Relaxed crystal structures

Cd3N2 (Ia-3), no spin, relaxed in r2SCAN+rVV10:
{"group": "Ia-3", "cell": {"a": 10.797}, "sites": [["Cd", "48e", 0.398, 0.1554, 0.3775], ["N", "8b", 0.25, 0.25, 0.25], ["N", "24d", 0.9693, 0, 0.25]]}
